Relaxed structures from a DFT study of GaEt3 adsorbed on β-Si3N4(0001) with 6.0 NH2 and 6.0 NH per nm²

They can include metastable forms and reference structures, such as a clean host or a free molecule. Learned potentials proposed many of the starting structures, and made any amorphous part.

A slab (C6GaH60N69Si45), relaxed in r2SCAN+rVV10 with the first 60 atoms held:
181
Lattice="13.1581 0 0 -6.5791 11.3953 0 0 0 30" pbc="T T F"
H 10.907 0.976 5
H 6.859 1.361 5
H 1.971 1.461 5
H 4.328 4.775 5
H 0.28 5.159 5
H 8.55 5.26 5
H -2.251 8.573 5
H 6.859 8.957 5
H 1.971 9.058 5
H 4.546 1.866 5.36
H -0.657 2.727 5.36
H 9.268 3.005 5.359
H -2.033 5.664 5.36
H 5.922 6.525 5.36
H 2.689 6.803 5.359
H 4.546 9.463 5.36
H -0.657 10.323 5.36
H -3.89 10.602 5.359
N 8.772 0 6.197
Si 10.487 0.212 6.197
Si 7.731 1.379 6.197
Si 1.52 2.207 6.197
N -0.203 2.392 6.197
N 4.609 2.426 6.197
N 8.752 2.779 6.197
N 2.193 3.798 6.197
Si 3.908 4.011 6.197
Si 1.152 5.177 6.197
Si 8.099 6.006 6.197
N -1.97 6.225 6.197
N 6.376 6.191 6.197
N 2.173 6.577 6.197
N -4.386 7.597 6.197
Si -2.672 7.809 6.197
Si 7.731 8.975 6.197
Si 1.52 9.804 6.197
N -0.203 9.989 6.197
N 4.609 10.023 6.197
N -4.406 10.375 6.197
N 4.386 0 7.649
N 10.985 1.02 7.649
N 1.97 1.372 7.649
N 6.782 1.406 7.649
Si 5.059 1.591 7.649
Si -1.152 2.42 7.649
Si 9.251 3.586 7.649
N -2.193 3.799 7.649
N 4.406 4.818 7.649
N 0.203 5.205 7.649
N 8.549 5.171 7.649
Si -1.52 5.389 7.649
Si 5.427 6.218 7.649
Si 2.672 7.384 7.649
N 4.386 7.597 7.649
N -2.173 8.617 7.649
N 1.97 8.969 7.649
N 6.782 9.003 7.649
Si 5.059 9.188 7.649
Si -1.152 10.017 7.649
Si -3.908 11.183 7.649
N 8.771 -0.001 9.127
Si 10.49 0.2 9.103
Si 7.737 1.389 9.102
Si 1.512 2.208 9.101
N -0.216 2.396 9.1
N 4.619 2.413 9.096
N 8.759 2.791 9.095
N 2.194 3.8 9.125
Si 3.915 3.998 9.103
Si 1.16 5.187 9.097
Si 8.083 6.008 9.102
N -1.961 6.212 9.094
N 6.357 6.19 9.097
N 2.178 6.592 9.098
N -4.385 7.597 9.129
Si -2.665 7.799 9.102
Si 7.738 8.987 9.102
Si 1.505 9.804 9.101
N -0.219 9.988 9.095
N 4.617 10.01 9.096
N -4.398 10.388 9.094
N 1.972 1.383 10.548
N 10.978 1.007 10.559
N 6.797 1.423 10.557
Si 5.077 1.588 10.559
Si -1.167 2.408 10.554
Si 9.241 3.605 10.553
N 10.96 3.798 10.648
N 4.405 4.799 10.559
N 0.215 5.208 10.553
N 8.53 5.178 10.555
Si -1.508 5.383 10.551
Si 5.412 6.202 10.561
Si 2.662 7.401 10.563
N -2.163 8.598 10.556
N 1.953 8.975 10.555
N 6.793 9.01 10.554
Si 5.075 9.179 10.556
Si -1.16 10.005 10.558
Si -3.908 11.198 10.554
N 4.39 -0.001 10.65
N 4.381 7.593 10.656
N -0.151 2.396 11.929
N 4.576 2.455 11.945
N 8.746 2.733 11.938
N -2.028 6.245 11.937
N 6.416 6.203 11.943
N -0.152 10.016 11.939
N 4.573 10.05 11.939
N -4.404 10.312 11.929
Si 10.475 0.218 12.017
Si 7.719 1.369 12.023
Si 1.544 2.188 12.025
Si 3.903 4.022 12.029
Si 1.169 5.141 12
Si 8.11 6.005 12.022
N 2.158 6.525 11.952
Si -2.686 7.828 12.019
Si 7.721 8.954 12.019
Si 1.544 9.813 12.017
N 8.772 0.012 12.172
N 2.194 3.782 12.168
N 8.771 7.592 12.176
H 4.168 1.823 12.633
H -2.502 5.619 12.592
H 2.917 6.481 12.633
H 6.072 6.868 12.635
H 4.145 9.421 12.619
H -3.651 10.272 12.616
H -0.495 10.689 12.623
H 9.466 2.769 12.654
H -0.695 2.403 12.783
H -0.508 5.991 13.299
N 2.087 1.349 13.416
N 6.733 1.291 13.434
N 4.3 4.932 13.435
N 8.689 5.184 13.425
N -2.239 8.722 13.424
N 6.727 8.874 13.427
N 2.139 8.993 13.406
H 1.818 0.384 13.534
N 10.965 1.064 13.461
H -0.445 4.399 13.452
N 0.154 5.225 13.452
H 6.066 2.028 13.607
H 8.342 4.259 13.628
H 5.266 5.139 13.637
H 1.826 8.048 13.568
H -1.261 8.941 13.552
H 6.036 9.592 13.576
H 11.886 0.846 13.819
H 10.301 0.988 14.22
H 7.193 0.993 14.282
H 2.067 1.863 14.286
H 3.776 4.705 14.269
H 8.755 5.743 14.264
H -2.655 8.401 14.287
H 7.206 8.63 14.282
H 2.106 9.523 14.265
H -2.134 3.78 14.746
H 2.422 7.061 15.269
H 0.224 8.423 15.429
H 0.733 2.713 15.536
H 2.352 3.41 15.522
H -1.873 6.192 15.515
Ga 0.543 5.281 15.556
C -2.142 4.06 15.806
C 1.355 3.506 15.97
C 1.647 6.87 16.019
H 9.96 4.097 16.101
C -1.395 5.369 16.064
C 0.822 8.127 16.297
H -1.686 3.23 16.353
H 1.435 8.993 16.579
H 2.201 6.595 16.925
H -1.478 5.638 17.123
H 0.116 7.959 17.114
C 1.452 3.309 17.485
H 1.868 2.336 17.767
H 2.084 4.073 17.946
H 0.469 3.387 17.958

A slab (C6GaH60N69Si45), relaxed in r2SCAN+rVV10 with the first 60 atoms held:
181
Lattice="13.1581 0 0 -6.5791 11.3953 0 0 0 30" pbc="T T F"
H 10.907 0.976 5
H 6.859 1.361 5
H 1.971 1.461 5
H 4.328 4.775 5
H 0.28 5.159 5
H 8.55 5.26 5
H -2.251 8.573 5
H 6.859 8.957 5
H 1.971 9.058 5
H 4.546 1.866 5.36
H -0.657 2.727 5.36
H 9.268 3.005 5.359
H -2.033 5.664 5.36
H 5.922 6.525 5.36
H 2.689 6.803 5.359
H 4.546 9.463 5.36
H -0.657 10.323 5.36
H -3.89 10.602 5.359
N 8.772 0 6.197
Si 10.487 0.212 6.197
Si 7.731 1.379 6.197
Si 1.52 2.207 6.197
N -0.203 2.392 6.197
N 4.609 2.426 6.197
N 8.752 2.779 6.197
N 2.193 3.798 6.197
Si 3.908 4.011 6.197
Si 1.152 5.177 6.197
Si 8.099 6.006 6.197
N -1.97 6.225 6.197
N 6.376 6.191 6.197
N 2.173 6.577 6.197
N -4.386 7.597 6.197
Si -2.672 7.809 6.197
Si 7.731 8.975 6.197
Si 1.52 9.804 6.197
N -0.203 9.989 6.197
N 4.609 10.023 6.197
N -4.406 10.375 6.197
N 4.386 0 7.649
N 10.985 1.02 7.649
N 1.97 1.372 7.649
N 6.782 1.406 7.649
Si 5.059 1.591 7.649
Si -1.152 2.42 7.649
Si 9.251 3.586 7.649
N -2.193 3.799 7.649
N 4.406 4.818 7.649
N 0.203 5.205 7.649
N 8.549 5.171 7.649
Si -1.52 5.389 7.649
Si 5.427 6.218 7.649
Si 2.672 7.384 7.649
N 4.386 7.597 7.649
N -2.173 8.617 7.649
N 1.97 8.969 7.649
N 6.782 9.003 7.649
Si 5.059 9.188 7.649
Si -1.152 10.017 7.649
Si -3.908 11.183 7.649
N 8.77 -0.001 9.128
Si 10.49 0.205 9.103
Si 7.738 1.392 9.102
Si 1.505 2.208 9.102
N -0.219 2.39 9.095
N 4.619 2.412 9.096
N 8.761 2.792 9.094
N 2.192 3.799 9.128
Si 3.913 3.996 9.101
Si 1.159 5.189 9.102
Si 8.086 6.006 9.101
N -1.96 6.212 9.094
N 6.361 6.19 9.094
N 2.18 6.594 9.096
N -4.385 7.596 9.127
Si -2.664 7.796 9.102
Si 7.74 8.985 9.101
Si 1.505 9.805 9.101
N -0.22 9.985 9.098
N 4.612 10.01 9.099
N -4.4 10.39 9.095
N 4.387 0 10.649
N 10.976 1.01 10.555
N 1.955 1.379 10.556
N 6.801 1.419 10.558
Si 5.081 1.586 10.558
Si -1.163 2.407 10.557
Si 9.251 3.603 10.554
N -2.189 3.8 10.645
N 4.409 4.799 10.554
N 0.218 5.224 10.557
N 8.53 5.174 10.554
Si -1.502 5.386 10.556
Si 5.416 6.201 10.552
Si 2.669 7.401 10.556
N 4.388 7.592 10.648
N -2.172 8.597 10.557
N 1.952 8.977 10.564
N 6.797 9.004 10.557
Si 5.078 9.179 10.551
Si -1.169 10.002 10.557
Si -3.912 11.203 10.555
N -0.153 2.42 11.935
N 4.572 2.453 11.938
N 8.758 2.731 11.935
N 6.422 6.21 11.934
N -2.018 6.25 11.936
N 2.184 6.524 11.947
N -0.167 10.013 11.945
N 4.574 10.06 11.925
N -4.41 10.329 11.937
Si 10.485 0.235 12.029
Si 7.726 1.376 12.027
Si 1.542 2.211 12.022
Si 3.903 4.02 12.019
Si 1.143 5.158 12.022
Si 8.117 6 12.021
Si -2.685 7.82 12.023
Si 7.733 8.96 12.015
Si 1.522 9.837 12.008
N 8.779 0.006 12.18
N 2.198 3.802 12.177
N 8.766 7.59 12.175
H 4.176 1.823 12.633
H 9.502 2.703 12.631
H -0.494 3.092 12.623
H -2.422 5.616 12.624
H 2.968 6.423 12.595
H 6.039 6.826 12.646
H -3.653 10.28 12.62
H -0.514 10.682 12.631
H 4.756 9.543 12.775
H 1.586 7.965 13.328
N 10.94 1.109 13.434
N 6.744 1.306 13.43
N 2.111 1.39 13.429
N 4.343 4.926 13.423
N 0.141 5.09 13.424
N 8.672 5.178 13.43
N -2.27 8.721 13.425
H -0.532 5.833 13.547
N 1.865 8.936 13.5
N 6.752 8.948 13.455
H 1.825 0.435 13.583
H 11.913 1.346 13.561
H 6.083 2.041 13.625
H 8.363 4.232 13.597
H 5.327 5.073 13.596
H -1.308 8.95 13.621
H 2.87 8.878 13.654
H 6.424 9.848 13.783
H 7.192 8.467 14.229
H 10.505 0.814 14.297
H 7.172 0.941 14.267
H 2.086 1.929 14.283
H 3.86 4.658 14.269
H 0.646 4.922 14.285
H 8.694 5.722 14.28
H -2.764 8.483 14.272
H -0.92 10.735 14.78
H 4.366 9.61 14.894
H 2.7 6.573 14.954
Ga 1.232 9.363 15.529
H 9.263 0.067 15.609
H 0.242 7.032 15.591
C -0.524 10.316 15.707
C 4.174 9.912 15.93
C 2.322 6.575 15.981
H -1.257 9.57 16.036
C 1.091 7.466 16.136
C 2.774 10.493 16.118
H 4.974 10.613 16.198
H 2.132 5.527 16.252
H 6.866 0.805 16.483
H 4.315 9.016 16.538
H 3.145 6.915 16.613
C 6.145 0.031 16.761
H 5.185 0.53 16.927
H 0.776 7.483 17.186
H 2.62 10.725 17.178
H -0.103 11.038 17.729

A slab (C6GaH60N69Si45), relaxed in r2SCAN+rVV10 with the first 60 atoms held:
181
Lattice="13.1581 0 0 -6.5791 11.3953 0 0 0 30" pbc="T T F"
H 10.907 0.976 5
H 6.859 1.361 5
H 1.971 1.461 5
H 4.328 4.775 5
H 0.28 5.159 5
H 8.55 5.26 5
H -2.251 8.573 5
H 6.859 8.957 5
H 1.971 9.058 5
H 4.546 1.866 5.36
H -0.657 2.727 5.36
H 9.268 3.005 5.359
H -2.033 5.664 5.36
H 5.922 6.525 5.36
H 2.689 6.803 5.359
H 4.546 9.463 5.36
H -0.657 10.323 5.36
H -3.89 10.602 5.359
N 8.772 0 6.197
Si 10.487 0.212 6.197
Si 7.731 1.379 6.197
Si 1.52 2.207 6.197
N -0.203 2.392 6.197
N 4.609 2.426 6.197
N 8.752 2.779 6.197
N 2.193 3.798 6.197
Si 3.908 4.011 6.197
Si 1.152 5.177 6.197
Si 8.099 6.006 6.197
N -1.97 6.225 6.197
N 6.376 6.191 6.197
N 2.173 6.577 6.197
N -4.386 7.597 6.197
Si -2.672 7.809 6.197
Si 7.731 8.975 6.197
Si 1.52 9.804 6.197
N -0.203 9.989 6.197
N 4.609 10.023 6.197
N -4.406 10.375 6.197
N 4.386 0 7.649
N 10.985 1.02 7.649
N 1.97 1.372 7.649
N 6.782 1.406 7.649
Si 5.059 1.591 7.649
Si -1.152 2.42 7.649
Si 9.251 3.586 7.649
N -2.193 3.799 7.649
N 4.406 4.818 7.649
N 0.203 5.205 7.649
N 8.549 5.171 7.649
Si -1.52 5.389 7.649
Si 5.427 6.218 7.649
Si 2.672 7.384 7.649
N 4.386 7.597 7.649
N -2.173 8.617 7.649
N 1.97 8.969 7.649
N 6.782 9.003 7.649
Si 5.059 9.188 7.649
Si -1.152 10.017 7.649
Si -3.908 11.183 7.649
N 8.772 0.001 9.128
Si 10.492 0.202 9.102
Si 7.738 1.391 9.102
Si 1.504 2.207 9.102
N -0.22 2.392 9.094
N 4.621 2.414 9.098
N 8.759 2.793 9.094
N 2.194 3.797 9.128
Si 3.913 3.998 9.1
Si 1.156 5.184 9.103
Si 8.085 6.006 9.102
N -1.96 6.212 9.095
N 6.358 6.188 9.095
N 2.183 6.587 9.1
N -4.386 7.596 9.129
Si -2.665 7.797 9.102
Si 7.74 8.988 9.101
Si 1.507 9.807 9.102
N -0.219 9.988 9.096
N 4.616 10.011 9.094
N -4.398 10.391 9.095
N 4.387 0.002 10.649
N 10.989 1.002 10.555
N 1.95 1.382 10.557
N 6.799 1.418 10.559
Si 5.081 1.586 10.558
Si -1.167 2.41 10.555
Si 9.244 3.602 10.556
N 10.962 3.8 10.647
N 4.406 4.801 10.561
N 0.216 5.202 10.555
N 8.525 5.174 10.557
Si -1.503 5.385 10.557
Si 5.414 6.209 10.554
Si 2.669 7.405 10.553
N 4.388 7.601 10.648
N -2.171 8.601 10.556
N 1.961 8.981 10.558
N 6.797 9.016 10.553
Si 5.079 9.187 10.552
Si -1.167 10.004 10.556
Si -3.913 11.205 10.557
N -0.165 2.418 11.936
N 4.571 2.45 11.946
N 8.753 2.724 11.937
N 6.419 6.231 11.942
N -2.021 6.254 11.935
N 2.157 6.527 11.928
N -0.161 10.009 11.939
N 4.566 10.053 11.934
N -4.407 10.328 11.935
Si 10.481 0.231 12.022
Si 7.727 1.361 12.025
Si 1.526 2.203 12.028
Si 3.876 4 12.006
Si 1.131 5.163 12.031
Si 8.121 6.009 12.021
Si -2.685 7.827 12.022
Si 7.726 8.968 12.017
Si 1.532 9.812 12.018
N 2.184 3.801 12.183
N 8.767 7.6 12.178
N 2.2 11.392 12.18
H 4.161 1.813 12.629
H 9.504 2.692 12.625
H -0.513 3.076 12.632
H -2.432 5.624 12.623
H 6.113 6.958 12.59
H 4.228 9.414 12.647
H -3.662 10.298 12.629
H -0.5 10.686 12.622
H 2.515 6.937 12.78
H 5.476 4.979 13.315
N 10.917 1.122 13.432
N 6.736 1.276 13.429
N 2.081 1.381 13.422
N 0.145 5.119 13.433
N 8.677 5.176 13.425
N -2.258 8.729 13.43
N 6.72 8.903 13.42
H 8.371 4.221 13.549
N 4.489 4.766 13.485
N 2.033 8.964 13.459
H 1.79 0.435 13.61
H 11.891 1.325 13.599
H 6.074 2.013 13.62
H 4.061 5.682 13.607
H -0.553 5.835 13.568
H -1.287 8.955 13.584
H 6.102 9.682 13.59
H 1.414 8.229 13.779
H 2.212 9.59 14.233
H 10.436 0.868 14.282
H 7.195 0.976 14.277
H 2.221 1.92 14.263
H 0.588 4.842 14.296
H 8.571 5.697 14.286
H -2.714 8.437 14.282
H 7.189 8.618 14.268
H 4.41 1.563 14.801
H 6.107 6.684 14.881
H 2.4 5.756 15.27
Ga 4.376 4.101 15.54
H 6.931 4.391 15.627
C 4.338 2.107 15.746
H 1.284 3.472 15.717
C 6.208 6.409 15.935
C 6.105 4.9 16.14
C 2.718 5.09 16.085
H 3.368 1.818 16.169
H 6.438 1.936 16.332
H 7.162 6.831 16.282
C 1.556 4.186 16.503
H 5.416 6.941 16.47
C 5.449 1.635 16.69
H 5.46 0.547 16.814
H 0.647 4.74 16.764
H 2.97 5.759 16.916
H 6.233 4.66 17.202
H 1.822 3.583 17.375
H 5.343 2.071 17.687

A slab (C6GaH60N69Si45), relaxed in r2SCAN+rVV10 with the first 60 atoms held:
181
Lattice="13.1581 0 0 -6.5791 11.3953 0 0 0 30" pbc="T T F"
H 10.907 0.976 5
H 6.859 1.361 5
H 1.971 1.461 5
H 4.328 4.775 5
H 0.28 5.159 5
H 8.55 5.26 5
H -2.251 8.573 5
H 6.859 8.957 5
H 1.971 9.058 5
H 4.546 1.866 5.36
H -0.657 2.727 5.36
H 9.268 3.005 5.359
H -2.033 5.664 5.36
H 5.922 6.525 5.36
H 2.689 6.803 5.359
H 4.546 9.463 5.36
H -0.657 10.323 5.36
H -3.89 10.602 5.359
N 8.772 0 6.197
Si 10.487 0.212 6.197
Si 7.731 1.379 6.197
Si 1.52 2.207 6.197
N -0.203 2.392 6.197
N 4.609 2.426 6.197
N 8.752 2.779 6.197
N 2.193 3.798 6.197
Si 3.908 4.011 6.197
Si 1.152 5.177 6.197
Si 8.099 6.006 6.197
N -1.97 6.225 6.197
N 6.376 6.191 6.197
N 2.173 6.577 6.197
N -4.386 7.597 6.197
Si -2.672 7.809 6.197
Si 7.731 8.975 6.197
Si 1.52 9.804 6.197
N -0.203 9.989 6.197
N 4.609 10.023 6.197
N -4.406 10.375 6.197
N 4.386 0 7.649
N 10.985 1.02 7.649
N 1.97 1.372 7.649
N 6.782 1.406 7.649
Si 5.059 1.591 7.649
Si -1.152 2.42 7.649
Si 9.251 3.586 7.649
N -2.193 3.799 7.649
N 4.406 4.818 7.649
N 0.203 5.205 7.649
N 8.549 5.171 7.649
Si -1.52 5.389 7.649
Si 5.427 6.218 7.649
Si 2.672 7.384 7.649
N 4.386 7.597 7.649
N -2.173 8.617 7.649
N 1.97 8.969 7.649
N 6.782 9.003 7.649
Si 5.059 9.188 7.649
Si -1.152 10.017 7.649
Si -3.908 11.183 7.649
N 8.774 0 9.128
Si 10.494 0.201 9.102
Si 7.739 1.388 9.103
Si 1.507 2.209 9.1
N -0.219 2.388 9.1
N 4.61 2.412 9.1
N 8.76 2.792 9.096
N 2.191 3.798 9.126
Si 3.91 4.004 9.101
Si 1.159 5.19 9.103
Si 8.086 6.007 9.102
N -1.961 6.209 9.096
N 6.361 6.19 9.093
N 2.18 6.592 9.095
N -4.387 7.598 9.128
Si -2.666 7.794 9.101
Si 7.737 8.987 9.101
Si 1.508 9.805 9.102
N -0.218 9.989 9.094
N 4.617 10.011 9.094
N -4.401 10.391 9.095
N 4.396 4.814 10.547
N 10.988 1.002 10.557
N 1.961 1.381 10.559
N 6.795 1.407 10.558
Si 5.075 1.582 10.553
Si -1.159 2.402 10.567
Si 9.25 3.604 10.556
N 0.22 5.216 10.558
N 8.539 5.177 10.554
Si -1.5 5.384 10.559
Si 5.415 6.209 10.553
Si 2.667 7.401 10.558
N 4.386 7.6 10.648
N -2.171 8.597 10.553
N 1.949 8.973 10.556
N 6.794 9.022 10.554
Si 5.073 9.187 10.557
Si -1.164 9.999 10.552
Si -3.911 11.196 10.554
N -2.193 11.389 10.648
N -2.187 3.794 10.657
N 4.578 2.468 11.927
N 8.744 2.734 11.938
N 6.43 6.222 11.927
N -2.009 6.252 11.939
N 2.169 6.533 11.943
N -0.159 10.008 11.934
N 4.558 10.054 11.937
N -4.4 10.316 11.942
Si 10.466 0.228 12.02
Si 7.73 1.365 12.017
Si 1.545 2.239 12.009
N -0.149 2.405 11.959
Si 3.913 4.04 12.023
Si 1.144 5.17 12.027
Si 8.123 6.008 12.019
Si -2.677 7.821 12.02
Si 7.717 8.953 12.019
Si 1.534 9.799 12.022
N 2.207 3.81 12.169
N -4.382 7.6 12.178
N 2.181 11.39 12.174
H 9.505 2.676 12.617
H -0.486 3.095 12.632
H -2.419 5.622 12.628
H 2.921 6.497 12.631
H 6.089 6.897 12.612
H 4.154 9.419 12.624
H -3.619 10.219 12.593
H -0.556 10.603 12.655
H 4.854 1.998 12.781
H 1.637 0.379 13.342
N 10.875 1.151 13.409
N 4.383 4.927 13.411
N 0.145 5.069 13.425
N 8.689 5.189 13.427
N -2.237 8.731 13.419
N 6.705 8.876 13.413
N 2.09 8.982 13.434
H 3.001 1.207 13.456
N 1.989 1.331 13.472
N 6.753 1.371 13.464
H 5.357 5.167 13.52
H 11.843 1.378 13.578
H 8.413 4.231 13.579
H -0.529 5.8 13.592
H 1.787 8.034 13.602
H -1.256 8.867 13.608
H 6.043 9.625 13.559
H 6.495 2.285 13.818
H 7.167 0.845 14.222
H 10.413 0.893 14.269
H 3.953 4.669 14.286
H 0.601 4.774 14.277
H 8.669 5.727 14.281
H -2.743 8.501 14.263
H 7.181 8.641 14.273
H 2.114 9.527 14.283
H -4.4 9.975 14.998
H -1.054 3.037 15.135
H 2.349 4.113 15.064
H 12.641 0.517 15.39
H 3.989 0.266 15.527
Ga 1.794 1.656 15.608
H 4.587 3.04 15.765
C 2.458 3.504 15.968
C -4.107 10.2 16.029
C 3.072 0.207 16.132
C -0.109 1.285 16.057
C -1.013 2.519 16.097
H 11.111 2.287 16.378
H -3.418 9.408 16.351
C 3.905 3.529 16.469
H 4.288 4.542 16.644
H -5.009 10.108 16.64
H 1.805 3.972 16.714
H -0.645 3.247 16.826
H -0.094 0.815 17.049
H 3.395 0.394 17.162
H 4.001 2.986 17.412

A slab (C6GaH60N69Si45), relaxed in r2SCAN+rVV10 with the first 60 atoms held:
181
Lattice="13.1581 0 0 -6.5791 11.3953 0 0 0 30" pbc="T T F"
H 10.907 0.976 5
H 6.859 1.361 5
H 1.971 1.461 5
H 4.328 4.775 5
H 0.28 5.159 5
H 8.55 5.26 5
H -2.251 8.573 5
H 6.859 8.957 5
H 1.971 9.058 5
H 4.546 1.866 5.36
H -0.657 2.727 5.36
H 9.268 3.005 5.359
H -2.033 5.664 5.36
H 5.922 6.525 5.36
H 2.689 6.803 5.359
H 4.546 9.463 5.36
H -0.657 10.323 5.36
H -3.89 10.602 5.359
N 8.772 0 6.197
Si 10.487 0.212 6.197
Si 7.731 1.379 6.197
Si 1.52 2.207 6.197
N -0.203 2.392 6.197
N 4.609 2.426 6.197
N 8.752 2.779 6.197
N 2.193 3.798 6.197
Si 3.908 4.011 6.197
Si 1.152 5.177 6.197
Si 8.099 6.006 6.197
N -1.97 6.225 6.197
N 6.376 6.191 6.197
N 2.173 6.577 6.197
N -4.386 7.597 6.197
Si -2.672 7.809 6.197
Si 7.731 8.975 6.197
Si 1.52 9.804 6.197
N -0.203 9.989 6.197
N 4.609 10.023 6.197
N -4.406 10.375 6.197
N 4.386 0 7.649
N 10.985 1.02 7.649
N 1.97 1.372 7.649
N 6.782 1.406 7.649
Si 5.059 1.591 7.649
Si -1.152 2.42 7.649
Si 9.251 3.586 7.649
N -2.193 3.799 7.649
N 4.406 4.818 7.649
N 0.203 5.205 7.649
N 8.549 5.171 7.649
Si -1.52 5.389 7.649
Si 5.427 6.218 7.649
Si 2.672 7.384 7.649
N 4.386 7.597 7.649
N -2.173 8.617 7.649
N 1.97 8.969 7.649
N 6.782 9.003 7.649
Si 5.059 9.188 7.649
Si -1.152 10.017 7.649
Si -3.908 11.183 7.649
N 8.772 0 9.131
Si 10.493 0.2 9.101
Si 7.737 1.39 9.102
Si 1.506 2.208 9.103
N -0.219 2.392 9.094
N 4.617 2.413 9.095
N 8.76 2.792 9.094
N 2.193 3.798 9.131
Si 3.914 3.999 9.103
Si 1.16 5.189 9.101
Si 8.085 6.007 9.101
N -1.962 6.212 9.094
N 6.359 6.19 9.095
N 2.181 6.591 9.095
N -4.386 7.597 9.131
Si -2.665 7.798 9.102
Si 7.738 8.987 9.103
Si 1.506 9.804 9.103
N -0.219 9.988 9.095
N 4.618 10.01 9.095
N -4.399 10.389 9.095
N 4.386 0 10.649
N 10.99 1.003 10.554
N 1.952 1.376 10.557
N 6.794 1.419 10.557
Si 5.074 1.587 10.557
Si -1.163 2.408 10.555
Si 9.246 3.601 10.555
N 4.41 4.801 10.558
N 0.215 5.217 10.554
N 8.532 5.175 10.553
Si -1.504 5.386 10.555
Si 5.415 6.206 10.557
Si 2.667 7.401 10.557
N -2.168 8.6 10.557
N 1.953 8.974 10.558
N 6.795 9.015 10.558
Si 5.076 9.184 10.557
Si -1.163 10.005 10.557
Si -3.912 11.198 10.557
N -2.193 3.799 10.652
N 4.386 7.597 10.65
N -0.156 2.42 11.936
N 4.561 2.453 11.938
N 8.751 2.723 11.936
N 6.422 6.216 11.939
N -2.017 6.253 11.936
N 2.172 6.524 11.939
N -0.157 10.017 11.939
N 4.563 10.051 11.939
N -4.405 10.32 11.939
Si 10.476 0.227 12.015
Si 7.72 1.361 12.021
Si 1.539 2.207 12.021
Si 3.897 4.026 12.022
Si 1.144 5.161 12.015
Si 8.117 6.007 12.015
Si -2.681 7.826 12.021
Si 7.723 8.959 12.022
Si 1.538 9.806 12.022
N 8.772 0.001 12.185
N 2.191 3.799 12.185
N -4.385 7.595 12.185
H 4.148 1.82 12.623
H 9.509 2.683 12.616
H -0.5 3.097 12.616
H -2.431 5.616 12.616
H 2.928 6.479 12.622
H 6.084 6.893 12.622
H 4.147 9.419 12.622
H -3.651 10.28 12.623
H -0.498 10.69 12.624
N 10.929 1.133 13.421
N 6.721 1.292 13.429
N 2.098 1.377 13.43
N 4.335 4.926 13.43
N 0.134 5.102 13.421
N 8.674 5.162 13.42
N -2.241 8.726 13.43
N 6.724 8.887 13.43
N 2.1 8.976 13.43
H 1.786 0.426 13.566
H 11.919 1.284 13.557
H 6.054 2.038 13.566
H 8.311 4.229 13.557
H 5.314 5.131 13.569
H -0.492 5.883 13.557
H 1.787 8.026 13.569
H -1.261 8.93 13.567
H 6.057 9.632 13.569
H 10.491 0.804 14.271
H 7.215 1.078 14.284
H 2.034 1.911 14.285
H 3.899 4.606 14.284
H 0.637 4.886 14.271
H 8.61 5.705 14.271
H -2.673 8.403 14.285
H 7.219 8.669 14.284
H 2.04 9.514 14.284
H 8.992 2.521 14.916
H -0.126 2.734 14.922
H -2.32 6.133 14.919
C 9.249 2.782 15.948
Ga 10.948 3.798 15.863
C -0.482 2.832 15.953
C -2.234 5.777 15.951
H 11.926 0.79 16.122
H 7.85 4.451 16.103
H -0.09 6.143 16.124
H -3.159 6.092 16.45
H 9.441 1.829 16.454
H 0.249 3.478 16.456
H 0.443 0.962 16.626
C -0.532 1.46 16.626
H 7.163 2.915 16.609
C 8.08 3.512 16.612
C -1.02 6.416 16.627
H -1.073 7.51 16.626
H -0.856 1.529 17.668
H 8.296 3.762 17.654
H -0.921 6.102 17.669
